Relaxed structures from a DFT study of atomic Cl adsorbed on bare α-MoO3(010)

They can include metastable forms and reference structures, such as a clean host or a free molecule. Learned potentials proposed many of the starting structures, and made any amorphous part.

A slab (ClMo18O54, net moment 1 μB), relaxed in r2SCAN+rVV10 with the first 27 atoms held:
73
Lattice="11.0355 0 0 0 11.7096 0 0 0 23" pbc="T T F"
O 2.753 3.767 5
O 6.432 3.767 5
O 10.111 3.767 5
O 2.753 7.671 5
O 6.432 7.671 5
O 10.111 7.671 5
O 2.753 11.574 5
O 6.432 11.574 5
O 10.111 11.574 5
Mo 2.754 3.602 6.657
Mo 6.432 3.602 6.657
Mo 10.111 3.602 6.657
Mo 2.754 7.505 6.657
Mo 6.432 7.505 6.657
Mo 10.111 7.505 6.657
Mo 2.754 11.409 6.657
Mo 6.432 11.409 6.657
Mo 10.111 11.409 6.657
O 2.754 1.868 6.876
O 6.432 1.868 6.876
O 10.111 1.868 6.876
O 2.754 5.771 6.876
O 6.432 5.771 6.876
O 10.111 5.771 6.876
O 2.754 9.674 6.876
O 6.432 9.674 6.876
O 10.111 9.674 6.876
O 0.914 0.001 7.197
O 0.912 3.896 7.209
O 4.589 3.9 7.189
O 8.274 3.896 7.191
O 0.915 7.801 7.191
O 4.593 7.803 7.192
O 8.271 7.806 7.19
O 4.595 11.707 7.189
O 8.274 11.708 7.196
O 2.748 3.895 9.032
O 6.424 3.899 9.011
O 2.756 7.797 9.026
O 6.432 7.8 9.028
O 10.111 7.797 9.023
O 2.761 11.704 9.011
O 6.436 11.706 9.031
O 10.113 11.708 9.042
O 10.11 3.894 9.063
O 4.593 2.028 9.339
O 0.917 5.923 9.333
O 4.59 5.929 9.34
O 8.274 5.932 9.311
O 0.915 9.826 9.31
O 4.594 9.833 9.34
O 8.273 9.832 9.347
O 0.921 2.023 9.398
O 8.268 2.033 9.364
Mo 0.926 0.279 9.567
Mo 4.598 0.292 9.562
Mo 8.277 0.296 9.576
Mo 0.911 4.193 9.572
Mo 4.589 4.194 9.564
Mo 8.255 4.202 9.569
Mo 0.915 8.097 9.554
Mo 4.593 8.098 9.564
Mo 8.272 8.097 9.561
O 0.978 0.043 11.213
O 4.588 0.129 11.219
O 8.267 0.122 11.233
O 4.598 4.031 11.221
O 0.93 4.067 11.245
O 8.171 4.088 11.226
O 0.913 7.944 11.213
O 4.592 7.935 11.222
O 8.275 7.92 11.218
Cl 10.485 2.421 12.577

A slab (ClMo18O54, net moment 1 μB), relaxed in r2SCAN+rVV10 with the first 27 atoms held:
73
Lattice="11.0355 0 0 0 11.7096 0 0 0 23" pbc="T T F"
O 2.753 3.767 5
O 6.432 3.767 5
O 10.111 3.767 5
O 2.753 7.671 5
O 6.432 7.671 5
O 10.111 7.671 5
O 2.753 11.574 5
O 6.432 11.574 5
O 10.111 11.574 5
Mo 2.754 3.602 6.657
Mo 6.432 3.602 6.657
Mo 10.111 3.602 6.657
Mo 2.754 7.505 6.657
Mo 6.432 7.505 6.657
Mo 10.111 7.505 6.657
Mo 2.754 11.409 6.657
Mo 6.432 11.409 6.657
Mo 10.111 11.409 6.657
O 2.754 1.868 6.876
O 6.432 1.868 6.876
O 10.111 1.868 6.876
O 2.754 5.771 6.876
O 6.432 5.771 6.876
O 10.111 5.771 6.876
O 2.754 9.674 6.876
O 6.432 9.674 6.876
O 10.111 9.674 6.876
O 4.594 0.001 7.151
O 8.28 0.001 7.18
O 0.914 3.897 7.208
O 4.592 3.902 7.19
O 8.273 3.9 7.192
O 0.914 7.805 7.202
O 4.59 7.8 7.195
O 8.273 7.798 7.193
O 0.91 11.706 7.272
O 2.793 0.006 8.908
O 6.426 11.708 8.941
O 2.746 3.885 9.024
O 6.43 3.915 9.036
O 10.117 3.887 9.024
O 2.738 7.816 9.039
O 6.428 7.779 9.032
O 10.117 7.805 9.034
O 10.085 11.696 9.023
O 0.908 1.961 9.334
O 4.6 2.042 9.33
O 8.262 2.039 9.339
O 4.568 5.928 9.344
O 8.287 5.923 9.346
O 4.601 9.826 9.317
O 8.252 9.819 9.315
O 0.916 5.934 9.366
O 0.896 9.856 9.409
Mo 4.607 0.301 9.522
Mo 8.263 0.296 9.526
Mo 0.914 4.2 9.547
Mo 0.952 0.259 9.618
Mo 4.59 4.191 9.57
Mo 8.273 4.187 9.571
Mo 0.908 8.104 9.582
Mo 4.592 8.098 9.565
Mo 8.266 8.093 9.564
O 1.947 0.103 11.108
O 4.668 0.108 11.174
O 8.098 0.093 11.174
O 0.91 3.975 11.199
O 4.586 4.034 11.227
O 8.28 4.029 11.229
O 0.901 7.913 11.235
O 8.27 7.949 11.224
O 4.593 7.951 11.224
Cl 10.836 0.355 11.748

A slab (ClMo18O54, net moment 1 μB), relaxed in r2SCAN+rVV10 with the first 27 atoms held:
73
Lattice="11.0355 0 0 0 11.7096 0 0 0 23" pbc="T T F"
O 2.753 3.767 5
O 6.432 3.767 5
O 10.111 3.767 5
O 2.753 7.671 5
O 6.432 7.671 5
O 10.111 7.671 5
O 2.753 11.574 5
O 6.432 11.574 5
O 10.111 11.574 5
Mo 2.754 3.602 6.657
Mo 6.432 3.602 6.657
Mo 10.111 3.602 6.657
Mo 2.754 7.505 6.657
Mo 6.432 7.505 6.657
Mo 10.111 7.505 6.657
Mo 2.754 11.409 6.657
Mo 6.432 11.409 6.657
Mo 10.111 11.409 6.657
O 2.754 1.868 6.876
O 6.432 1.868 6.876
O 10.111 1.868 6.876
O 2.754 5.771 6.876
O 6.432 5.771 6.876
O 10.111 5.771 6.876
O 2.754 9.674 6.876
O 6.432 9.674 6.876
O 10.111 9.674 6.876
O 0.915 3.9 7.192
O 4.593 3.898 7.191
O 8.271 3.903 7.19
O 0.912 7.803 7.189
O 4.594 7.807 7.197
O 8.269 7.804 7.197
O 0.919 11.706 7.189
O 4.596 11.703 7.209
O 8.269 11.703 7.191
O 2.752 3.894 9.026
O 6.432 3.894 9.023
O 10.111 3.897 9.028
O 2.746 7.801 9.01
O 6.43 7.805 9.042
O 10.107 7.803 9.031
O 2.76 11.701 9.032
O 10.119 11.706 9.011
O 6.433 11.701 9.063
O 0.918 2.026 9.34
O 4.591 2.02 9.334
O 8.269 2.029 9.309
O 0.913 5.93 9.34
O 4.592 5.923 9.31
O 8.27 5.929 9.348
O 0.914 9.835 9.338
O 4.587 9.829 9.398
O 8.274 9.84 9.365
Mo 0.92 0.291 9.564
Mo 4.598 0.29 9.572
Mo 8.29 0.3 9.569
Mo 0.914 4.195 9.564
Mo 4.593 4.194 9.555
Mo 8.271 4.193 9.561
Mo 0.91 8.099 9.562
Mo 4.581 8.086 9.567
Mo 8.265 8.103 9.576
O 0.91 0.127 11.221
O 4.579 0.163 11.245
O 8.374 0.187 11.226
O 0.915 4.032 11.222
O 4.595 4.041 11.214
O 8.268 4.016 11.218
O 4.528 7.849 11.213
O 0.92 7.936 11.219
O 8.276 7.928 11.232
Cl 6.067 10.227 12.568

A slab (ClMo18O54, net moment 1 μB), relaxed in r2SCAN+rVV10 with the first 27 atoms held:
73
Lattice="11.0355 0 0 0 11.7096 0 0 0 23" pbc="T T F"
O 2.75 3.77 5
O 6.43 3.77 5
O 10.11 3.77 5
O 2.75 7.67 5
O 6.43 7.67 5
O 10.11 7.67 5
O 2.75 11.57 5
O 6.43 11.57 5
O 10.11 11.57 5
Mo 2.75 3.6 6.66
Mo 6.43 3.6 6.66
Mo 10.11 3.6 6.66
Mo 2.75 7.5 6.66
Mo 6.43 7.5 6.66
Mo 10.11 7.5 6.66
Mo 2.75 11.41 6.66
Mo 6.43 11.41 6.66
Mo 10.11 11.41 6.66
O 2.75 1.87 6.88
O 6.43 1.87 6.88
O 10.11 1.87 6.88
O 2.75 5.77 6.88
O 6.43 5.77 6.88
O 10.11 5.77 6.88
O 2.75 9.67 6.88
O 6.43 9.67 6.88
O 10.11 9.67 6.88
O 0.912 0.002 7.193
O 0.914 3.901 7.2
O 4.589 3.902 7.199
O 8.272 3.899 7.191
O 0.915 7.796 7.198
O 4.587 7.794 7.213
O 8.266 7.797 7.192
O 4.59 11.706 7.191
O 8.27 11.708 7.193
O 2.753 3.9 9.044
O 6.437 3.896 9.011
O 10.113 3.898 9.034
O 6.425 7.796 9.032
O 10.101 7.8 9.013
O 2.752 11.7 9.027
O 6.432 11.7 9.027
O 10.108 11.703 9.031
O 2.751 7.796 9.068
O 4.591 2.018 9.311
O 8.27 2.025 9.342
O 8.27 5.93 9.341
O 0.915 9.835 9.314
O 4.593 9.827 9.332
O 8.266 9.832 9.341
O 0.914 2.024 9.352
O 0.909 5.935 9.369
O 4.597 5.925 9.403
Mo 0.913 0.288 9.567
Mo 4.591 0.289 9.557
Mo 8.27 0.29 9.567
Mo 0.918 4.198 9.58
Mo 4.603 4.181 9.569
Mo 8.274 4.194 9.564
Mo 0.895 8.105 9.572
Mo 4.587 8.097 9.572
Mo 8.265 8.096 9.564
O 0.915 0.113 11.223
O 4.591 0.137 11.216
O 8.267 0.127 11.225
O 4.654 3.942 11.214
O 0.909 4.022 11.236
O 8.262 4.03 11.221
O 8.274 7.932 11.221
O 0.809 7.99 11.229
O 4.613 7.974 11.245
Cl 3.142 6.339 12.572
